Relaxed point defects in C6B5N5 (Cc)

Each is one defect in a periodic cell, named by the atoms that it adds and removes. Nearby atoms may have rearranged, and its site needn't be the most stable one. Unless it was free, the lattice is the bulk crystal's, which may come from another functional.

One C vacancy (B60C71N60, charge -1, atomic moments summing to 0.5 μB), loosely relaxed in r2SCAN+rVV10:
191
Lattice="4.0043 0 7.8967 -8.7469 0 4.0975 2.0021 -19.8864 3.9484" pbc="T T T"
C -0.55 -3.024 1.344
C -0.592 -0.559 1.339
C -0.784 -4.262 2.022
C -0.836 -1.795 2.003
C -0.726 -6.712 2.056
C -1.366 -1.794 3.34
C -1.24 -6.699 3.368
C -1.311 -4.252 3.355
N -1.23 -9.245 3.474
N -4.821 -4.402 3.48
N -4.884 -1.898 3.466
C 1.928 -17.979 3.962
C 1.954 -15.489 3.981
C -1.533 -5.483 4.016
B 2.043 -3.162 4.04
C -1.604 -3.022 4.01
C -1.647 -0.573 4.002
B 2 -0.649 4.028
B -1.525 -13.007 4.118
B -1.486 -10.503 4.137
B -1.496 -7.99 4.115
B -5.116 -3.15 4.138
B -5.165 -0.644 4.127
B -5.054 -5.651 4.152
C 1.402 -17.965 5.292
C 1.425 -15.448 5.321
N 1.552 -10.906 5.293
C -2.13 -3.037 5.342
C -2.175 -0.583 5.337
N -2.095 -15.508 5.434
B 1.473 -12.685 5.382
N 1.568 -8.274 5.38
N 1.558 -5.707 5.385
C -2.065 -5.497 5.362
N 1.511 -3.174 5.374
N 1.469 -0.654 5.363
N -2.047 -12.996 5.456
N -5.594 -10.599 5.452
N -2.013 -10.479 5.472
N -5.562 -8.132 5.486
N -2.029 -7.958 5.461
N -5.585 -5.649 5.49
N -5.647 -3.15 5.475
N -5.696 -0.644 5.463
C 1.14 -19.208 5.949
C 1.152 -16.718 5.958
C 1.178 -14.189 6.021
B 1.299 -9.62 6.011
B 1.316 -6.99 6.04
B 1.278 -4.441 6.039
C -2.363 -4.272 6.02
B 1.228 -1.914 6.029
C -2.418 -1.812 6.002
B -2.381 -19.276 6.076
B -2.372 -16.764 6.088
B -2.327 -14.254 6.111
B -5.878 -11.848 6.059
B -2.272 -11.745 6.136
B -5.843 -9.372 6.14
B -2.276 -9.23 6.144
C -2.298 -6.719 6.056
B -5.88 -4.402 6.149
B -5.937 -1.898 6.132
B -5.832 -6.893 6.164
C 0.612 -19.229 7.28
C 0.622 -16.772 7.288
C 0.658 -14.334 7.324
C -2.948 -1.801 7.34
N -2.913 -19.275 7.411
N -2.902 -16.764 7.424
C -6.552 -16.738 7.414
C -6.498 -14.26 7.408
N -2.856 -14.255 7.448
N 0.69 -11.991 7.419
N -6.405 -11.87 7.355
N 0.776 -9.499 7.358
N 0.795 -6.956 7.376
C -2.818 -6.702 7.366
N 0.752 -4.428 7.374
C -2.891 -4.258 7.354
N 0.697 -1.91 7.363
N -2.811 -11.747 7.469
N -6.382 -9.409 7.462
N -2.806 -9.246 7.475
N -6.37 -6.921 7.497
N -6.413 -4.415 7.484
N -6.469 -1.904 7.467
C 0.35 -18.008 7.944
C 3.981 -3.019 7.91
C 3.939 -0.559 7.903
B 3.991 -18.023 7.979
C 0.373 -15.56 7.969
B 4.013 -15.512 7.994
C 0.412 -13.114 8.042
C -6.714 -13.007 8.043
B 4.049 -13.005 8.015
B 0.541 -8.222 8.017
B 0.52 -5.688 8.035
C -3.114 -5.487 8.016
B 0.465 -3.168 8.031
C -3.184 -3.028 8.009
B 0.42 -0.652 8.024
C -3.23 -0.577 8.002
B -3.172 -18.02 8.08
B -3.142 -15.51 8.099
B -3.093 -13.005 8.123
B -6.669 -10.665 8.102
B 0.484 -10.74 8.051
B -3.068 -10.502 8.137
B -3.08 -7.992 8.112
B -6.644 -8.182 8.152
B -6.655 -5.672 8.153
C -0.18 -18.021 9.281
N 3.459 -18.024 9.315
C -0.155 -15.594 9.299
N 3.484 -15.511 9.33
C -0.103 -13.169 9.348
C 3.515 -5.489 9.259
C -3.711 -3.034 9.34
C -3.757 -0.578 9.34
N -3.704 -18.02 9.415
N -3.676 -15.507 9.433
N 3.523 -12.996 9.351
N -0.034 -10.65 9.401
N 3.55 -10.477 9.365
N 0.023 -8.166 9.368
N 3.542 -7.952 9.355
N -0.001 -5.664 9.375
C -3.648 -5.497 9.36
N -0.062 -3.157 9.368
N -0.11 -0.646 9.36
N -3.634 -12.993 9.455
N -3.608 -10.476 9.468
N -3.619 -7.956 9.456
C -0.446 -19.241 9.949
B 3.202 -19.282 9.975
C -0.436 -16.804 9.957
B 3.209 -16.768 9.985
C -0.386 -14.376 9.971
B 3.241 -14.256 10.003
B 3.274 -11.745 10.019
B -0.255 -9.396 10.042
B 3.289 -9.226 10.035
B -0.237 -6.911 10.04
B -0.29 -4.41 10.038
C -3.944 -4.269 10.016
B -0.349 -1.901 10.026
C -4 -1.807 10.003
B -3.963 -19.276 10.075
B -3.956 -16.764 10.085
B -3.921 -14.254 10.106
B -0.328 -11.879 10.054
B -3.887 -11.742 10.125
B -3.881 -9.226 10.137
C -3.888 -6.717 10.054
N 2.672 -19.281 11.311
C -0.974 -19.239 11.283
C -0.965 -16.797 11.295
N 2.68 -16.767 11.321
C -0.908 -14.358 11.299
N 2.711 -14.257 11.338
C -4.473 -4.249 11.349
C -4.529 -1.79 11.34
N -4.495 -19.278 11.411
N -4.488 -16.766 11.42
N -4.45 -14.255 11.441
N -0.854 -11.908 11.387
N 2.752 -11.748 11.357
N -0.78 -9.393 11.376
N -0.761 -6.902 11.383
C -4.408 -6.696 11.364
N -4.409 -11.746 11.462
N -4.406 -9.243 11.468
C -1.238 -18.013 11.956
B 2.414 -18.024 11.977
C -1.207 -15.568 11.97
B 2.439 -15.512 11.995
C -1.131 -13.138 11.972
B -1.07 -10.63 12.038
B -1.03 -8.142 12.049
C -4.699 -5.478 12.012
B -4.675 -10.501 12.125
B -4.675 -7.987 12.106
C -1.767 -18.003 13.297
N 1.882 -18.02 13.313
C -1.734 -15.565 13.3
C -1.646 -13.149 13.269
C -2.027 -19.232 13.953
C -2.019 -16.776 13.968
C -1.958 -14.329 13.955
C -2.552 -19.214 15.285

One N vacancy (B60C72N59, charge +1), loosely relaxed in r2SCAN+rVV10:
191
Lattice="4.0043 0 7.8967 -8.7469 0 4.0975 2.0021 -19.8864 3.9484" pbc="T T T"
C -0.566 -3.059 1.309
C -0.589 -0.609 1.303
C -0.75 -6.74 2.029
C -0.804 -4.296 1.986
C -0.841 -1.833 1.969
C -1.262 -6.722 3.341
C -1.324 -4.28 3.321
C -1.369 -1.828 3.31
N -1.246 -9.263 3.455
N -4.852 -4.383 3.493
N -4.903 -1.894 3.469
C 1.953 -18.036 3.922
C 1.997 -15.576 3.942
C -1.547 -5.505 3.987
C -1.609 -3.051 3.98
C -1.64 -0.605 3.97
B 1.985 -0.635 4.041
B -1.498 -13.021 4.125
B -1.496 -10.519 4.122
B -1.519 -8.012 4.091
B 2.072 -5.619 4.085
B 2.017 -3.144 4.068
B -5.18 -0.637 4.137
B -5.095 -5.629 4.171
B -5.147 -3.131 4.154
C 1.423 -18.042 5.262
C 1.469 -15.593 5.273
C 1.533 -13.155 5.294
C -2.072 -5.523 5.337
C -2.13 -3.059 5.313
C -2.166 -0.609 5.303
N -2.12 -18.023 5.427
N -2.075 -15.516 5.445
N 1.552 -10.614 5.407
N 1.575 -8.122 5.417
N -2.05 -7.977 5.436
N 1.484 -3.154 5.436
N 1.456 -0.64 5.38
N -2.026 -13.007 5.46
N -5.616 -10.614 5.503
N -2.025 -10.493 5.456
N -5.599 -8.117 5.509
N -5.627 -5.627 5.505
N 1.542 -5.615 5.45
N -5.68 -3.135 5.488
N -5.714 -0.642 5.474
C 1.151 -19.264 5.921
C 1.179 -16.819 5.932
C 1.242 -14.369 5.94
B 1.275 -11.868 6.043
C -2.316 -6.74 6.033
C -2.361 -4.296 5.994
B 1.219 -1.874 6.044
C -2.413 -1.834 5.97
B -2.388 -19.268 6.091
B -2.361 -16.768 6.101
B -2.312 -14.265 6.118
B -5.891 -11.867 6.141
B -2.286 -11.759 6.123
B 1.304 -9.369 6.076
B -2.301 -9.246 6.121
B 1.32 -6.883 6.079
B 1.266 -4.384 6.102
B -5.965 -1.886 6.15
B -5.865 -9.365 6.17
B -5.867 -6.868 6.181
B -5.914 -4.379 6.161
C 0.624 -19.261 7.252
C 0.653 -16.812 7.263
C 0.708 -14.351 7.285
C -2.837 -6.721 7.342
C -2.893 -4.28 7.324
C -2.945 -1.829 7.31
N -2.92 -19.275 7.422
C -6.513 -16.813 7.362
N -2.891 -16.769 7.434
C -6.457 -14.353 7.385
N 0.74 -11.896 7.386
N 0.772 -9.373 7.408
N 0.793 -6.845 7.411
N 0.695 -1.92 7.378
N -2.841 -14.265 7.452
N -6.425 -11.9 7.485
N -2.812 -11.761 7.459
N -6.394 -9.386 7.506
N -2.827 -9.263 7.453
N -6.394 -6.874 7.526
N -6.444 -4.383 7.507
N -6.498 -1.896 7.493
C 0.372 -18.036 7.92
C 0.415 -15.575 7.94
C 3.965 -3.051 7.875
C 3.941 -0.605 7.868
B 3.995 -18.02 7.992
B 4.04 -15.518 8.009
C 0.47 -13.135 7.982
C -3.128 -5.505 7.986
C -3.188 -3.051 7.98
C -3.221 -0.605 7.969
B 0.411 -0.641 8.047
B -3.171 -18.019 8.091
B -3.127 -15.517 8.109
C -6.695 -13.137 8.082
B -3.08 -13.019 8.123
B 0.494 -10.631 8.073
B -3.079 -10.518 8.12
B 0.519 -8.119 8.08
B -3.104 -8.011 8.087
B 0.524 -5.613 8.063
B 0.467 -3.134 8.055
B -6.67 -10.637 8.172
B -6.648 -8.13 8.174
C 3.487 -5.523 9.226
C -0.158 -18.042 9.26
N 3.463 -18.022 9.327
C -0.112 -15.592 9.271
N 3.511 -15.515 9.345
C -0.048 -13.155 9.291
N 3.522 -7.977 9.329
C -3.67 -5.522 9.329
C -3.721 -3.06 9.308
C -3.75 -0.609 9.3
N -3.703 -18.021 9.425
N -3.655 -15.515 9.444
N 3.559 -13.006 9.36
N -0.031 -10.612 9.402
N 3.557 -10.493 9.355
N -0.007 -8.114 9.406
N -3.642 -7.977 9.43
N -0.009 -5.6 9.371
N -0.061 -3.159 9.362
N -0.118 -0.643 9.372
N -3.607 -13.006 9.459
N -3.609 -10.493 9.453
C -0.429 -19.264 9.919
C -0.402 -16.819 9.93
C -0.34 -14.368 9.937
B 3.197 -19.267 9.99
B 3.224 -16.768 9.999
B 3.274 -14.265 10.017
B -0.307 -11.867 10.04
B 3.3 -11.759 10.022
B 3.282 -9.246 10.019
C -3.913 -6.74 10.024
C -3.964 -4.297 9.983
B -0.361 -1.884 10.035
C -4.003 -1.834 9.964
B -3.972 -19.271 10.085
B -3.942 -16.768 10.098
B -3.892 -14.265 10.116
B -3.867 -11.759 10.121
B -0.28 -9.366 10.071
B -3.887 -9.246 10.117
B -0.266 -6.867 10.063
B -0.314 -4.38 10.071
C -0.956 -19.261 11.25
N 2.669 -19.285 11.324
C -0.929 -16.813 11.26
N 2.695 -16.773 11.333
C -0.873 -14.353 11.283
C -4.436 -6.722 11.333
C -4.498 -4.281 11.312
C -4.536 -1.828 11.304
N -4.503 -19.275 11.421
N -4.473 -16.77 11.433
N 2.745 -14.267 11.351
N -0.841 -11.9 11.383
N 2.773 -11.762 11.359
N -0.811 -9.384 11.402
N -4.412 -9.263 11.449
N -0.801 -6.873 11.396
N -4.421 -14.265 11.451
N -4.393 -11.761 11.458
C -1.209 -18.037 11.917
C -1.166 -15.576 11.938
B 2.416 -18.023 11.992
B 2.458 -15.521 12.008
C -1.11 -13.137 11.98
C -4.726 -5.506 11.977
B -4.66 -13.019 12.122
B -1.087 -10.636 12.069
B -4.659 -10.518 12.118
B -1.067 -8.124 12.067
B -4.689 -8.012 12.083
C -1.74 -18.042 13.258
C -1.693 -15.593 13.269
C -1.629 -13.156 13.29
C -2.012 -19.264 13.916
C -1.983 -16.819 13.928
C -1.92 -14.369 13.936
C -2.539 -19.261 15.248

One N vacancy (B60C72N59, charge -1), loosely relaxed in r2SCAN+rVV10:
191
Lattice="4.0043 0 7.8967 -8.7469 0 4.0975 2.0021 -19.8864 3.9484" pbc="T T T"
C -0.568 -3.059 1.318
C -0.597 -0.606 1.309
C -0.747 -6.741 2.043
C -0.803 -4.294 1.995
C -0.852 -1.83 1.98
C -1.258 -6.723 3.347
C -1.33 -4.281 3.33
C -1.378 -1.826 3.312
N -1.236 -9.267 3.453
N -4.855 -4.399 3.492
N -4.901 -1.894 3.476
C 1.94 -18.032 3.929
C 1.987 -15.575 3.942
C -1.554 -5.501 4.002
C -1.622 -3.051 3.989
B 2.023 -3.143 4.049
C -1.651 -0.601 3.974
B 1.992 -0.64 4.037
B -1.49 -13.021 4.122
B 2.063 -10.631 4.092
B -1.494 -10.52 4.118
B -1.51 -8.011 4.092
B -5.141 -3.142 4.15
B -5.173 -0.639 4.137
B -5.085 -5.645 4.168
C 1.414 -18.038 5.259
C 1.458 -15.584 5.277
C 1.524 -13.146 5.291
C -2.081 -5.522 5.34
C -2.148 -3.057 5.316
C -2.177 -0.605 5.306
N -2.107 -18.021 5.426
N -2.065 -15.515 5.442
N 1.523 -10.603 5.446
N -2.028 -10.499 5.449
N -2.033 -7.982 5.441
N 1.542 -5.645 5.405
N 1.489 -3.146 5.383
N 1.459 -0.641 5.37
N -2.021 -13.008 5.456
N -5.612 -10.614 5.501
N 1.549 -8.155 5.46
N -5.59 -8.136 5.514
N -5.615 -5.648 5.506
N -5.67 -3.145 5.484
N -5.704 -0.64 5.471
C 1.141 -19.263 5.924
C 1.169 -16.814 5.933
C 1.226 -14.367 5.947
B 1.267 -11.88 6.024
C -2.315 -6.74 6.045
C -2.381 -4.293 5.994
B 1.211 -1.891 6.039
C -2.433 -1.83 5.979
B -2.379 -19.274 6.086
B -2.349 -16.77 6.098
B -2.303 -14.267 6.115
B -5.895 -11.863 6.141
B -2.286 -11.761 6.117
B 1.262 -9.381 6.147
B -2.289 -9.245 6.119
B 1.309 -6.877 6.071
B 1.253 -4.39 6.056
B -5.952 -1.89 6.141
B -5.862 -9.374 6.177
B -5.856 -6.887 6.187
B -5.905 -4.391 6.158
C 0.615 -19.255 7.256
C 0.644 -16.802 7.262
C 0.7 -14.337 7.275
C -2.836 -6.721 7.346
C -2.912 -4.281 7.327
C -2.96 -1.827 7.311
N -2.91 -19.275 7.42
C -6.522 -16.802 7.364
N -2.881 -16.769 7.431
C -6.464 -14.342 7.382
N -2.832 -14.265 7.449
N 0.734 -11.857 7.364
N 0.78 -6.928 7.399
N 0.722 -4.407 7.389
N 0.68 -1.897 7.373
N -6.434 -11.89 7.492
N -2.811 -11.762 7.453
N -6.398 -9.395 7.521
N -2.821 -9.266 7.45
N -6.389 -6.905 7.529
N -6.438 -4.399 7.492
N -6.484 -1.894 7.475
C 0.36 -18.03 7.928
C 0.406 -15.568 7.939
C 3.961 -3.052 7.887
C 3.934 -0.602 7.873
B 4.006 -18.022 7.989
B 4.05 -15.52 8.006
C 0.458 -13.112 7.98
B 0.507 -10.596 8.015
C -3.14 -5.503 7.997
C -3.205 -3.053 7.987
B 0.439 -3.146 8.047
C -3.231 -0.6 7.972
B 0.411 -0.642 8.035
B -3.159 -18.022 8.09
B -3.118 -15.52 8.105
C -6.704 -13.131 8.085
B -3.075 -13.02 8.119
B -3.078 -10.518 8.114
B 0.535 -8.159 8.052
B -3.1 -8.01 8.087
B 0.488 -5.651 8.067
B -6.658 -8.151 8.198
B -6.672 -5.641 8.169
C 3.495 -5.523 9.236
C -0.165 -18.037 9.257
N 3.476 -18.021 9.324
C -0.12 -15.578 9.272
N 3.522 -15.515 9.341
C -0.054 -13.136 9.279
N -0.015 -10.584 9.349
N 3.531 -7.982 9.331
C -3.673 -5.524 9.335
C -3.731 -3.059 9.314
C -3.758 -0.605 9.306
N -3.689 -18.02 9.424
N -3.647 -15.514 9.439
N 3.574 -13.008 9.359
N -3.607 -10.496 9.449
N 3.582 -10.497 9.359
N 0.011 -8.161 9.373
N -3.638 -7.982 9.428
N -0.034 -5.651 9.394
N -0.09 -3.147 9.38
N -0.12 -0.641 9.369
N -3.603 -13.007 9.454
C -0.439 -19.263 9.923
C -0.408 -16.81 9.929
C -0.351 -14.356 9.941
B 3.205 -19.274 9.984
B 3.237 -16.771 9.997
B 3.288 -14.268 10.016
B -0.302 -11.852 10.008
B 3.314 -11.761 10.021
B 3.296 -9.244 10.018
C -3.914 -6.741 10.037
C -3.967 -4.294 9.991
B -0.368 -1.89 10.039
C -4.014 -1.831 9.976
B -3.961 -19.273 10.084
B -3.932 -16.77 10.095
B -3.884 -14.266 10.113
B -3.862 -11.76 10.117
B -0.273 -9.376 10.067
B -3.879 -9.243 10.113
B -0.262 -6.889 10.059
B -0.323 -4.391 10.055
C -0.965 -19.255 11.254
N 2.675 -19.276 11.318
C -0.933 -16.803 11.259
N 2.707 -16.77 11.331
C -0.878 -14.339 11.277
N 2.758 -14.266 11.349
C -4.43 -6.724 11.339
C -4.496 -4.282 11.325
C -4.541 -1.827 11.309
N -4.493 -19.274 11.418
N -4.463 -16.769 11.429
N -4.409 -14.265 11.448
N -0.837 -11.883 11.363
N 2.776 -11.763 11.352
N -0.8 -9.394 11.393
N -0.79 -6.903 11.398
N -4.383 -11.762 11.455
N -4.395 -9.266 11.45
C -1.218 -18.029 11.925
C -1.171 -15.571 11.937
B 2.428 -18.024 11.989
B 2.471 -15.521 12.005
C -1.116 -13.124 11.977
C -4.725 -5.502 11.995
B -4.646 -13.021 12.121
B -1.083 -10.639 12.062
B -4.641 -10.518 12.12
B -1.057 -8.139 12.071
B -4.676 -8.01 12.086
C -1.745 -18.036 13.257
C -1.699 -15.581 13.27
C -1.633 -13.143 13.284
C -2.02 -19.263 13.921
C -1.99 -16.812 13.929
C -1.929 -14.361 13.941
C -2.547 -19.256 15.253

One interstitial B atom (B61C72N60, charge +1), loosely relaxed in r2SCAN+rVV10:
193
Lattice="4.0043 0 7.8967 -8.7469 0 4.0975 2.0021 -19.8864 3.9484" pbc="T T T"
C -0.53 -3.067 1.32
C -0.557 -0.615 1.312
C -0.766 -6.745 2.026
C -0.782 -4.297 1.992
C -0.811 -1.839 1.975
C -1.258 -6.723 3.344
C -1.312 -4.283 3.323
C -1.346 -1.835 3.311
N -1.218 -11.756 3.479
N -1.235 -9.261 3.472
N -4.932 -4.39 3.455
N -4.888 -1.881 3.484
C 1.97 -18.045 3.928
C -1.535 -5.506 3.992
C -1.592 -3.051 3.978
C -1.622 -0.608 3.972
B 2.016 -0.629 4.048
B -1.486 -13.012 4.141
B -1.473 -10.513 4.144
B -1.494 -8.008 4.105
B -5.177 -5.653 4.131
B -5.146 -3.13 4.147
B -5.154 -0.625 4.15
C 1.44 -18.054 5.265
C 1.477 -15.605 5.277
C 1.544 -13.168 5.298
C -2.13 -3.056 5.307
C -2.154 -0.61 5.301
N -2.105 -18.007 5.435
N 1.57 -10.631 5.416
N 1.578 -8.136 5.416
N 1.565 -5.635 5.407
C -2.041 -5.529 5.351
N 1.538 -3.129 5.396
N 1.485 -0.629 5.383
N -2.069 -15.504 5.452
N -2.012 -12.998 5.476
N -5.626 -10.633 5.504
N -1.984 -10.485 5.488
N -5.604 -8.138 5.51
N -1.972 -7.968 5.477
N -5.616 -5.638 5.499
N -5.647 -3.136 5.489
N -5.684 -0.631 5.482
C 1.173 -19.272 5.926
C 1.191 -16.828 5.935
C 1.252 -14.38 5.945
C -2.373 -4.281 5.979
B 1.242 -1.876 6.049
C -2.411 -1.831 5.966
B -2.365 -19.255 6.1
B -2.353 -16.757 6.107
B -2.306 -14.257 6.128
B -5.893 -11.883 6.141
B 1.294 -11.882 6.052
B -2.262 -11.752 6.145
B 1.321 -9.38 6.083
B 1.303 -6.881 6.07
C -2.211 -6.731 6.059
B 1.288 -4.377 6.052
B -5.867 -9.381 6.173
B -2.237 -9.242 6.164
B -5.863 -6.884 6.172
B -5.884 -4.385 6.162
B -5.925 -1.881 6.15
C 0.642 -19.268 7.257
C 0.664 -16.821 7.265
C 0.723 -14.369 7.29
C -2.918 -4.246 7.291
C -2.93 -1.826 7.307
N -2.897 -19.263 7.432
C -6.504 -16.823 7.365
N -2.886 -16.759 7.44
C -6.453 -14.368 7.386
N 0.767 -11.917 7.399
N 0.795 -9.402 7.417
N 0.712 -6.887 7.388
C -2.725 -6.733 7.414
N 0.707 -4.376 7.372
N 0.697 -1.877 7.38
N -2.841 -14.258 7.459
N -6.421 -11.917 7.489
N -2.803 -11.757 7.474
N -6.386 -9.404 7.511
N -2.776 -9.26 7.494
N -6.374 -6.894 7.514
N -6.397 -4.388 7.504
N -6.448 -1.883 7.487
C 0.386 -18.043 7.924
C 0.426 -15.589 7.945
C 3.982 -0.61 7.881
B 4.005 -18.014 7.997
C -6.744 -15.589 8.042
B 4.039 -15.515 8.014
C 0.493 -13.151 7.989
B 4.071 -13.021 8.028
B 4.031 -10.527 8.017
B 3.963 -8.028 7.968
B 0.365 -5.622 7.96
C -3.126 -5.47 7.968
B 0.421 -3.119 8.031
C -3.167 -3.042 7.975
C -3.193 -0.604 7.975
B 0.429 -0.622 8.045
B -3.158 -18.011 8.098
B -3.127 -15.511 8.114
C -6.689 -13.149 8.084
B -3.084 -13.016 8.131
B 0.523 -10.65 8.087
B -3.083 -10.519 8.136
B 0.465 -8.149 8.066
B -3.106 -8.023 8.125
B -6.662 -10.651 8.178
B -6.64 -8.143 8.178
B -6.65 -5.637 8.169
B -6.681 -3.131 8.157
B -1.913 -6.11 8.874
N -0.476 -5.586 9.184
C 3.496 -5.528 9.223
C -0.144 -18.052 9.261
N 3.474 -18.012 9.331
C -0.102 -15.605 9.276
C -0.027 -13.17 9.299
N 3.482 -7.984 9.327
C -3.642 -3.075 9.341
C -3.716 -0.619 9.312
N -3.691 -18.013 9.431
N -3.657 -15.511 9.448
N 3.514 -15.509 9.351
N 3.554 -13.005 9.368
N -0.002 -10.638 9.415
N -3.677 -10.505 9.442
N 3.531 -10.496 9.36
N -0.129 -8.154 9.357
N -3.81 -8.008 9.402
C -3.491 -5.572 9.402
N -0.13 -3.118 9.361
N -0.094 -0.621 9.382
N -3.623 -13.008 9.461
C -0.413 -19.271 9.921
C -0.389 -16.828 9.932
C -0.327 -14.38 9.944
B -0.772 -6.948 9.9
B 3.214 -19.262 9.993
B 3.23 -16.761 10.004
B 3.276 -14.261 10.026
B -0.287 -11.885 10.049
B 3.295 -11.758 10.033
B -0.324 -9.384 10.05
B 3.26 -9.249 10.025
C -4.007 -6.793 10.026
C -3.829 -4.291 10.037
B -0.489 -4.333 10
B -0.36 -1.862 10.047
C -3.947 -1.841 9.99
B -3.952 -19.264 10.094
B -3.938 -16.763 10.103
B -3.901 -14.264 10.12
B -3.909 -11.766 10.117
B -4.011 -9.27 10.094
C -0.937 -19.267 11.257
N 2.686 -19.262 11.328
C -0.917 -16.822 11.264
N 2.7 -16.759 11.339
C -0.864 -14.368 11.286
N -0.991 -6.9 11.347
C -4.52 -6.743 11.313
C -4.417 -4.288 11.341
C -4.476 -1.837 11.324
N -4.482 -19.266 11.427
N -4.47 -16.763 11.436
N 2.752 -14.257 11.362
N -0.843 -11.918 11.386
N -0.881 -9.407 11.378
N -4.519 -9.278 11.429
N -4.429 -14.264 11.455
N -4.433 -11.765 11.454
C -1.193 -18.042 11.924
C -1.158 -15.589 11.941
B 2.428 -18.01 11.997
B 2.465 -15.51 12.015
C -1.108 -13.149 11.98
B -1.149 -8.141 12.04
C -4.714 -5.511 11.987
C -4.722 -3.058 11.992
B -1.114 -10.648 12.062
C -1.723 -18.054 13.262
C -1.687 -15.606 13.272
C -1.63 -13.171 13.29
C -1.986 -19.276 13.924
C -1.972 -16.829 13.93
C -1.918 -14.381 13.938
C -2.511 -19.271 15.257
